Relaxed structures: amorphous Fe75B12Si7Mo6

A learned potential made each cell by melting and quenching, and DFT then relaxed it at 0 K.

A cell of the glass, with its volume free (12 B, 75 Fe, 6 Mo and 7 Si atoms), relaxed in r2SCAN:
100
Lattice="10.4427 0 0 0 10.4427 0 0 0 10.4427" pbc="T T T"
Fe 8.913 1.272 0.242
Fe 8.833 5.48 0.333
Mo 4.551 5.957 0.331
Fe 5.329 8.816 0.347
Fe 1.111 8.723 0.729
Fe 0.352 2.646 0.789
Fe 2.447 4.359 0.778
Fe 9.103 9.349 0.784
Si 6.742 2.035 0.997
Mo 7.354 7.439 0.965
Fe 4.662 3.189 1.218
Fe 6.681 4.614 1.318
Fe 2.517 1.738 1.424
Fe 0.182 4.902 1.592
Fe 10.063 7.171 1.594
Fe 6.959 10.092 1.63
B 2.323 10.17 1.646
Fe 4.584 0.389 1.76
Fe 3.422 8.388 1.805
Fe 0.316 0.255 2.011
Fe 8.629 3.397 2.096
Fe 2.176 6.442 2.147
Fe 5.749 6.626 2.516
Fe 8.632 1.008 2.799
Fe 4.112 5.043 2.857
Fe 8.411 5.811 3.042
Fe 1.802 4.15 3.078
Fe 9.093 8.68 3.176
Fe 5.24 8.78 3.244
Fe 6.432 1.928 3.317
Fe 1.439 8.749 3.297
Fe 0.314 2.39 3.357
Mo 3.999 2.477 3.437
B 10.06 4.42 3.508
Fe 2.297 0.622 3.679
Fe 6.371 4.302 3.728
Fe 0.382 6.458 3.719
Si 6.984 10.077 3.935
Fe 3.757 7.074 4.104
B 3.318 9.161 4.151
B 2.279 5.727 4.333
Si 10.391 0.143 4.368
B 2.053 2.7 4.558
Fe 8.771 3.175 4.618
Fe 4.658 0.258 4.653
Mo 6.9 7.384 4.658
B 0.063 8.475 4.917
Fe 3.424 4.179 5.112
Fe 0.757 4.518 5.315
Fe 8.593 9.367 5.381
Si 5.465 2.809 5.509
Fe 9.373 6.824 5.536
Fe 7.394 1.325 5.63
Si 7.791 5.139 5.572
Fe 1.573 7.275 5.68
Fe 5.378 5.388 5.756
Fe 3.307 1.744 5.939
Fe 0.806 1.887 5.879
Fe 6.079 9.403 6.021
Mo 1.869 9.776 5.968
Fe 4.048 8.216 6.131
Fe 9.546 0.662 6.656
Fe 3.173 5.87 6.678
B 7.876 7.93 6.705
B 4.153 10.338 6.71
Fe 9.456 3.681 6.997
Fe 9.955 8.429 7.174
Fe 1.728 3.515 7.289
Fe 6.842 3.874 7.293
Fe 6.05 7.127 7.272
Fe 5.633 1.302 7.449
Fe 7.639 9.968 7.548
Fe 4.154 3.272 7.6
Fe 0.778 6.098 7.583
B 0.73 0.147 7.818
Fe 8.671 5.972 7.771
B 3.253 9.291 7.81
Fe 2.719 0.841 8.087
Si 8.015 1.83 8.118
Si 5.003 5.331 8.303
Fe 5.231 9.361 8.406
Fe 0.032 2.061 8.56
Fe 1.463 8.745 8.604
Fe 3.652 7.425 8.653
Fe 2.719 5.074 8.885
Fe 7.671 8.115 8.954
Fe 9.504 10.035 9.004
Mo 0.33 4.51 9.398
Fe 6.999 5.64 9.414
B 5.709 7.311 9.386
Fe 6.032 3.339 9.479
Fe 2.39 2.622 9.582
Fe 9.917 7.357 9.56
Fe 6.883 0.279 9.743
Fe 8.426 3.466 9.748
Fe 4.591 1.384 9.82
B 4.07 3.857 9.787
Fe 1.037 0.496 10.117
Fe 3.208 9.765 10.115
Fe 1.798 6.743 10.215

A cell of the glass, with its volume free (12 B, 75 Fe, 6 Mo and 7 Si atoms), relaxed in r2SCAN:
100
Lattice="10.4457 0 0 0 10.4457 0 0 0 10.4457" pbc="T T T"
Fe 9.507 7.066 0.089
Fe 5.067 6.943 0.306
B 1.349 6.987 0.316
Mo 3.028 8.649 0.273
Fe 8.603 1.672 0.456
B 9.128 5.013 0.533
Fe 5.847 9.107 0.623
Fe 2.345 0.889 0.716
Fe 2.497 3.469 0.736
Fe 0.581 9.135 0.667
Fe 8.434 9.445 0.73
B 7.247 7.455 0.781
Fe 4.649 2.34 0.985
Fe 2.971 5.901 1.253
Fe 6.564 1.038 1.616
Fe 9.89 3.39 1.63
Fe 7.192 3.771 1.611
Fe 10.299 0.655 1.722
Si 4.266 0.135 1.877
B 1.214 2.201 1.866
Fe 0.348 5.701 1.962
Fe 8.38 6.106 2.092
B 7.726 8.172 2.29
Fe 4.522 4.296 2.399
Fe 6.007 6.567 2.431
Fe 9.861 8.167 2.421
Fe 4.056 8.304 2.497
Fe 1.723 7.592 2.551
Fe 1.96 10.053 2.743
Fe 1.815 3.984 2.938
Fe 6.176 9.333 2.885
Fe 3.075 2.016 3.122
Mo 8.573 10.152 3.365
Fe 8.306 2.29 3.473
Si 3.729 6.227 3.619
B 6.608 0.712 3.711
Fe 0.297 1.825 3.714
Fe 5.749 2.662 3.65
Fe 7.755 4.704 3.812
Si 10.115 4.22 3.943
Fe 7.686 7.432 4.223
Fe 9.875 6.605 4.254
Mo 4.448 0.239 4.505
Fe 1.646 5.75 4.494
Fe 5.215 7.823 4.511
Fe 0.32 8.833 4.576
Fe 2.747 8.363 4.717
Fe 3.613 4.082 4.938
Fe 5.681 5.416 4.903
Mo 1.714 0.475 5.157
Fe 6.774 9.521 5.249
B 8.81 9.061 5.279
B 3.204 1.98 5.424
Fe 1.382 3.188 5.418
Fe 7.166 1.319 5.535
Fe 9.501 0.595 5.718
Fe 9.379 2.926 5.834
Fe 7.002 3.571 5.823
Fe 7.972 5.668 6.024
Fe 4.991 2.443 6.226
Fe 10.233 5.244 6.231
Si 1.191 7.251 6.19
Fe 3.759 6.679 6.272
Si 4.46 9.015 6.364
Mo 6.532 7.432 6.736
Fe 9.273 7.639 6.672
Fe 2.095 5.016 6.898
Fe 0.589 9.517 7.01
Fe 5.766 0.274 7.305
Fe 3.393 0.559 7.335
Fe 4.438 4.57 7.32
Fe 8.07 9.673 7.264
Fe 1.28 1.657 7.432
B 8.573 4.07 7.361
Fe 7.466 2.152 7.826
Fe 2.637 8.424 7.832
Fe 0.148 3.763 8.008
Fe 6.664 4.423 8.181
Fe 9.579 1.06 8.256
Fe 8.83 5.893 8.431
Fe 0.672 6.531 8.381
Fe 4.692 2.434 8.646
Si 5.339 6.341 8.574
Fe 4.903 8.703 8.713
Fe 2.572 3.752 8.871
Fe 9.613 8.963 8.971
Fe 1.421 10.348 9.137
B 2.689 1.635 9.188
Fe 2.975 6.396 9.157
Fe 7.34 7.886 9.194
Mo 7.056 0.152 9.418
B 1.26 8.177 9.42
Fe 8.741 3.63 9.55
Fe 4.346 0.364 9.822
Fe 0.598 2.215 10.008
Si 6.574 2.718 10.046
B 9.948 0.231 10.15
Fe 0.638 4.915 10.129
Fe 4.758 4.525 10.163
Fe 7.125 5.534 10.374

A cell of the glass, with its volume free (12 B, 75 Fe, 6 Mo and 7 Si atoms), relaxed in r2SCAN:
100
Lattice="10.4337 0 0 0 10.4337 0 0 0 10.4337" pbc="T T T"
Fe 1.6 5.824 0.021
Fe 10.348 1.513 0.055
Fe 7.882 1.799 0.16
Fe 2.353 8.17 0.181
Fe 9.848 3.738 0.542
Fe 10.241 8.041 0.679
Mo 6.871 9.642 0.744
Fe 5.666 3.455 0.768
Fe 6.343 6.035 0.758
Si 1.188 10.17 0.928
Fe 3.871 9.718 1.461
Fe 2.933 4.221 1.609
Si 7.971 7.577 1.671
Fe 9.171 10.107 1.681
Fe 1.858 1.946 1.808
Si 7.598 3.895 1.782
Mo 3.567 6.843 1.817
Fe 4.307 1.916 2.023
Fe 9.242 5.594 2.016
Fe 6.91 1.186 2.142
Fe 9.246 2.168 2.338
Fe 1.105 6.211 2.305
Fe 5.683 7.893 2.395
Fe 5.036 4.916 2.605
Fe 1.534 8.658 2.598
Fe 0.801 3.785 2.934
Fe 9.715 7.741 3.183
Fe 0.394 0.386 3.261
Fe 5.363 10.277 3.381
Fe 7.627 9.105 3.454
Fe 2.884 0.542 3.578
Fe 7.009 6.024 3.63
Mo 6.214 2.888 3.79
Fe 3.54 8.452 3.761
Fe 3.401 3.233 3.871
Fe 8.592 4.06 3.901
B 4.665 6.636 3.851
B 1.539 2.122 4.089
Fe 2.73 5.523 4.1
Fe 8.237 0.792 4.214
Fe 0.014 5.499 4.396
B 4.593 1.458 4.5
B 1.786 9.476 4.586
Fe 1.341 7.418 4.708
Fe 9.968 2.351 4.791
Fe 5.766 8.212 4.83
Fe 5.009 5.06 5.132
Fe 8.621 7.141 5.198
Fe 10.049 9.304 5.2
B 6.975 4.465 5.313
Fe 1.045 0.686 5.622
Fe 1.245 3.718 5.623
Fe 6.205 0.601 5.682
Fe 2.977 1.966 5.755
Mo 3.813 9.941 5.755
Fe 7.795 2.629 5.881
B 3.345 4.108 5.904
Fe 3.871 7.103 5.902
Fe 7.542 9.147 6
Fe 5.183 2.875 6.24
Fe 8.936 4.7 6.189
Fe 6.524 6.458 6.306
Si 0.032 6.601 6.587
Fe 8.904 0.704 6.79
B 9.843 2.899 6.78
Fe 2.16 5.72 6.796
Fe 1.673 8.613 6.799
B 6.832 1.6 7.324
B 0.217 10.181 7.344
Fe 5.224 8.536 7.388
Fe 6.8 4.411 7.473
Fe 9.349 8.571 7.531
Si 2.401 0.546 7.558
Fe 2.629 3.136 7.711
Fe 4.395 4.997 7.661
B 7.306 7.966 7.72
Fe 4.701 1.082 7.793
Fe 8.514 6.209 7.961
Fe 0.495 1.717 8.164
Mo 0.233 4.499 8.234
Fe 8.624 2.504 8.464
Fe 3.197 7.263 8.472
Mo 6.886 10.126 8.538
B 2.472 4.991 8.779
Fe 6.054 6.575 8.77
Fe 0.593 7.283 8.771
Fe 6.186 2.594 8.957
Fe 1.237 9.576 9.052
Si 3.864 9.657 9.108
B 5.705 4.598 9.411
Fe 9.348 10.151 9.355
Fe 3.966 3.165 9.638
Fe 8.103 7.799 9.703
Fe 7.765 4.512 9.817
Fe 2.606 1.137 9.878
Fe 1.664 3.397 10.141
Si 9.643 5.936 10.092
Fe 4.039 5.611 10.161
Fe 5.067 8.119 10.301
Fe 5.185 0.931 10.43

A cell of the glass, with its volume free (12 B, 75 Fe, 6 Mo and 7 Si atoms), relaxed in r2SCAN:
100
Lattice="10.4461 0 0 0 10.4461 0 0 0 10.4461" pbc="T T T"
Fe 5.575 9.953 0.019
Fe 7.825 0.699 0.081
Fe 5.688 3.87 0.405
Fe 6.226 7.614 0.376
B 8.259 7.815 0.471
Fe 2.303 6.011 0.641
B 5.881 1.663 0.724
Fe 2.07 1.876 0.739
Si 0.747 4.101 0.771
Mo 10.003 6.573 0.937
B 7.383 9.293 0.909
B 4.172 2.591 0.994
Fe 9.59 9.427 0.985
Fe 7.67 5.846 1.15
Mo 9.941 1.868 1.331
Fe 7.616 2.792 1.309
B 5.59 5.745 1.265
Fe 1.541 8.229 1.268
Fe 3.917 8.237 1.302
Fe 4.184 0.407 1.785
B 5.903 9.018 2.016
Fe 1.084 0.021 2.112
Mo 3.814 4.635 2.154
Fe 6.785 0.448 2.272
B 3.333 2.29 2.425
Fe 9.361 4.11 2.424
Fe 7.984 8.132 2.537
Fe 5.501 2.55 2.677
Fe 1.043 5.663 2.714
Fe 5.465 7.102 2.835
Fe 1.473 3.074 2.892
Mo 6.74 4.681 3.086
Fe 0.201 8.201 3.157
Fe 9.131 10.208 3.181
B 2.333 9.14 3.268
Si 9.184 6.237 3.417
Si 2.986 7.015 3.466
Fe 4.489 9.211 3.653
Fe 2.616 0.768 3.758
Fe 7.917 2.108 3.857
Fe 10.393 1.664 4.019
Fe 5.198 1.005 4.448
Si 3.646 2.874 4.356
Fe 7.193 6.926 4.439
Fe 6.905 9.613 4.373
Si 0.037 4.104 4.517
Fe 2.278 4.778 4.475
Fe 4.628 5.406 4.585
Fe 5.97 3.275 5.023
Fe 0.678 6.654 4.996
Fe 9.125 8.177 5.104
Mo 0.807 9.82 5.086
Fe 8.415 4.822 5.264
Fe 8.995 0.317 5.539
B 6.428 5.345 5.526
Fe 5.233 7.595 5.53
Fe 2.949 8.778 5.507
Fe 1.46 2.583 5.688
Fe 2.924 6.419 5.979
Fe 3.014 0.787 6.161
Fe 7.031 1.343 6.21
Fe 9.28 2.761 6.286
Fe 5.19 9.903 6.298
Mo 3.53 3.894 6.586
Fe 0.799 4.854 6.691
Fe 7.499 9.181 6.722
Fe 7.619 6.615 6.901
Si 0.452 1.008 7.099
Fe 6.76 3.979 7.09
Fe 4.964 1.876 7.231
Fe 5.168 5.842 7.252
Fe 1.009 7.31 7.313
Fe 9.819 9.252 7.404
Fe 3.817 7.835 7.631
Fe 9.026 4.696 7.822
Fe 1.746 9.595 7.865
Fe 8.697 0.977 8.067
B 1.915 3.81 8.11
Fe 6.382 0.268 8.349
Fe 2.815 5.689 8.314
Fe 2.427 1.716 8.427
Fe 6.097 8.021 8.37
Fe 4.037 10.052 8.357
Fe 4.801 3.866 8.679
Fe 0.192 2.913 8.849
Fe 8.741 6.836 9.043
Fe 7.056 2.634 9.077
Fe 6.838 5.394 9.177
Fe 0.617 5.478 9.176
Fe 8.159 9.169 9.286
Fe 2.464 7.819 9.503
Si 0.184 8.313 9.479
Fe 0.189 0.421 9.591
Fe 4.462 1.657 9.669
B 4.455 8.363 9.692
B 8.991 2.157 9.828
Fe 4.502 6.141 9.93
Fe 2.86 3.825 10.018
Fe 8.953 4.257 10.272
Fe 2.679 10.134 10.324
